Relaxed surfaces of TcO2 (P42/mnm)

Miller indices refer to the conventional cell with roughly a = 4.7 Å, c = 3.1 Å. A slab's termination, or an adsorbate's site, needn't be the most stable one. Unless it was free, the lattice is the bulk crystal's, which may come from another functional.

A (101) slab (16 O and 8 Tc atoms), relaxed in r2SCAN:
24
Lattice="4.6243 0 0 0 5.5699 0 0 0 23.7479" pbc="T T F"
O 3.606 0.799 7.516
O 3.33 3.584 7.516
Tc 4.466 2.284 8.299
Tc 2.471 5.069 8.299
O 1.241 0.991 8.897
O 1.071 3.776 8.897
O 3.575 1.98 9.941
O 3.361 4.765 9.941
Tc 2.239 0.708 10.562
Tc 0.073 3.493 10.562
O 1.389 2.291 11.395
O 0.923 5.076 11.395
O 3.235 0.792 12.353
O 3.702 3.577 12.353
Tc 2.385 2.376 13.186
Tc 4.551 5.161 13.186
O 1.049 1.103 13.807
O 1.263 3.888 13.807
O 3.383 2.092 14.85
O 3.553 4.877 14.85
Tc 0.159 0.799 15.449
Tc 2.153 3.584 15.449
O 1.018 2.284 16.232
O 1.294 5.069 16.232

A (111) slab (40 O and 20 Tc atoms, net moment 2.8 μB), relaxed in r2SCAN:
60
Lattice="6.5397 0 0 0 9.0181 0 0 0 25.6975" pbc="T T F"
O 0 7.346 7.231
O 3.27 8.475 8.261
Tc 0 8.773 8.319
O 0 4.019 8.384
O 1.261 1.256 8.501
O 5.279 1.256 8.501
Tc 0 5.815 8.514
O 1.867 6.028 8.519
O 4.672 6.028 8.519
Tc 3.27 1.269 8.699
O 3.27 3.229 8.897
Tc 3.27 6.898 9.366
Tc 0 2.451 9.589
O 0 5.996 10.455
Tc 0 7.98 10.484
O 3.27 1.418 10.599
O 1.29 3.472 10.702
Tc 3.27 3.527 10.745
O 5.249 3.472 10.702
O 3.27 5.466 10.749
O 2.001 7.938 10.658
O 4.538 7.938 10.658
O 0 0.932 10.939
Tc 0 4.513 11.832
Tc 3.27 8.852 11.899
O 0 7.938 12.622
O 3.27 3.234 12.674
Tc 3.27 5.254 12.742
O 1.407 5.389 12.806
O 5.133 5.389 12.806
O 1.863 0.791 12.891
O 4.677 0.791 12.891
Tc 0 0.926 12.956
O 0 2.946 13.024
O 3.27 7.26 13.076
Tc 0 6.346 13.799
Tc 3.27 1.667 13.866
O 3.27 5.248 14.759
O 0 0.714 14.949
Tc 0 2.653 14.952
O 1.979 2.708 14.995
O 4.56 2.708 14.995
O 1.269 7.26 15.039
O 5.271 7.26 15.039
O 0 4.762 15.099
O 3.27 0.184 15.242
Tc 3.27 7.218 15.214
Tc 3.27 3.729 16.108
Tc 0 8.301 16.332
O 0 2.951 16.8
Tc 0 4.911 16.999
O 1.402 0.152 17.179
O 5.137 0.152 17.179
Tc 3.27 0.365 17.183
O 2.009 4.924 17.197
O 4.531 4.924 17.197
O 3.27 2.161 17.314
Tc 3.27 6.425 17.379
O 0 6.723 17.437
O 3.27 7.852 18.467

A (110) slab (16 O and 8 Tc atoms, net moment 0.3 μB), relaxed in r2SCAN:
24
Lattice="3.1047 0 0 0 6.5397 0 0 0 26.7935" pbc="T T F"
O 0 0 7.26
Tc 1.552 0 8.403
O 1.552 2.02 8.398
O 1.552 4.52 8.398
Tc 0 3.27 8.576
O 0 0 9.774
O 0 3.27 10.467
Tc 0 0 11.714
O 1.552 1.278 11.756
Tc 1.552 3.27 11.793
O 1.552 5.261 11.756
O 0 3.27 13.033
O 0 0 13.761
Tc 1.552 0 15.001
O 1.552 1.991 15.037
O 1.552 4.548 15.037
Tc 0 3.27 15.079
O 0 0 16.326
O 0 3.27 17.019
Tc 0 0 18.217
O 1.552 1.25 18.395
Tc 1.552 3.27 18.391
O 1.552 5.289 18.395
O 0 3.27 19.534

A (201) slab (24 O and 12 Tc atoms), relaxed in r2SCAN:
36
Lattice="4.6243 0 0 0 7.7422 0 0 0 25.0509" pbc="T T F"
O 3.428 6.362 7.129
O 1.881 1.596 7.342
Tc 2.34 7.643 7.814
O 3.611 3.635 8.12
Tc 4.464 5.206 8.476
O 0.942 6.971 8.799
Tc 2.348 2.586 9.103
O 3.331 0.818 9.167
O 1.343 4.326 9.428
O 3.65 5.953 10.105
O 0.984 1.705 10.259
Tc 0.002 7.731 10.442
O 3.184 3.207 10.818
Tc 2.236 4.943 11.16
O 1.316 6.714 11.496
Tc 4.549 2.189 11.883
O 3.551 0.471 12.003
O 0.824 3.997 12.214
O 3.137 5.543 12.848
O 1.239 1.326 13.058
Tc 2.237 7.351 13.178
O 3.629 2.826 13.566
Tc 4.548 4.596 13.902
O 0.872 6.333 14.243
Tc 2.314 1.808 14.619
O 3.296 0.092 14.802
O 1.338 3.586 14.956
O 3.655 5.214 15.633
O 1.019 0.979 15.894
Tc 0.036 6.953 15.959
O 3.254 2.568 16.262
Tc 2.153 4.333 16.586
O 1.299 5.904 16.941
Tc 0.028 1.896 17.247
O 4.193 0.202 17.72
O 1.117 3.177 17.932

A (110) slab (64 O and 32 Tc atoms, net moment 1.1 μB), relaxed in r2SCAN:
96
Lattice="7.2393 0 0 1.9131 11.2188 0 0 0 26.7935" pbc="T T F"
O 4.586 5.588 7.205
O 3.231 8.426 7.217
O 5.898 2.79 7.261
O 1.922 11.207 7.272
O 2.092 6.128 8.324
Tc 3.911 7.004 8.318
O 5.731 7.883 8.327
O 4.75 0.534 8.421
Tc 6.573 1.394 8.41
O 1.159 2.252 8.393
O 3.41 3.336 8.407
Tc 5.234 4.205 8.386
O 7.053 5.062 8.352
O 8.007 8.949 8.376
Tc 2.59 9.802 8.403
O 4.413 10.67 8.428
Tc 7.531 7.005 8.483
Tc 2.953 1.396 8.605
Tc 1.61 4.2 8.55
Tc 6.212 9.805 8.585
O 4.536 5.659 9.721
O 3.293 8.346 9.743
O 5.888 2.808 9.757
O 1.934 11.204 9.769
O 1.541 4.171 10.437
O 7.529 7.004 10.369
O 2.94 1.398 10.494
O 6.281 9.815 10.475
O 5.442 0.838 11.744
Tc 5.843 2.823 11.704
O 4.027 3.738 11.72
O 6.271 4.793 11.703
Tc 8.063 5.609 11.72
Tc 4.467 5.755 11.667
O 2.609 6.409 11.694
O 5.224 7.582 11.722
Tc 3.363 8.239 11.685
O 8.799 9.198 11.738
O 3.776 10.272 11.741
Tc 1.958 11.18 11.708
O 0.447 1.949 11.764
Tc 2.238 2.842 11.798
Tc 7.009 8.371 11.762
Tc 5.557 11.181 11.797
O 2.936 1.402 12.994
O 1.517 4.233 13.025
O 6.291 9.797 13.01
O 7.563 6.963 13.081
O 5.804 2.804 13.727
O 4.531 5.638 13.655
O 3.338 8.368 13.712
O 1.919 11.2 13.743
Tc 6.537 1.42 14.94
Tc 2.617 9.759 14.939
O 4.74 0.544 14.992
Tc 2.898 1.421 15.029
O 1.08 2.329 14.996
O 3.296 3.403 14.999
Tc 5.085 4.23 14.975
O 6.871 5.019 15.015
O 2.247 6.191 15.043
Tc 4.032 6.991 15.016
O 5.824 7.808 15.034
O 8.067 8.864 15.017
Tc 6.252 9.778 15.033
O 4.409 10.652 14.973
Tc 1.492 4.362 15.052
Tc 7.627 6.846 15.07
O 1.915 11.203 16.243
O 5.813 2.786 16.262
O 3.314 8.43 16.3
O 4.565 5.597 16.368
O 2.922 1.398 16.968
O 1.562 4.255 16.994
O 7.559 6.943 17.015
O 6.207 9.793 16.98
Tc 9.142 11.205 18.132
Tc 5.883 2.796 18.152
Tc 3.246 8.401 18.186
O 5.432 0.849 18.317
O 0.442 1.932 18.308
Tc 2.266 2.799 18.333
Tc 4.564 5.596 18.254
O 8.685 9.265 18.331
O 3.697 10.349 18.343
Tc 5.522 11.207 18.327
O 4.088 3.653 18.362
O 6.364 4.718 18.409
Tc 8.184 5.598 18.419
O 2.764 6.474 18.414
O 5.042 7.539 18.384
Tc 6.861 8.396 18.351
O 2.933 1.394 19.465
O 1.624 4.176 19.52
O 7.508 7.012 19.532
O 6.196 9.811 19.476
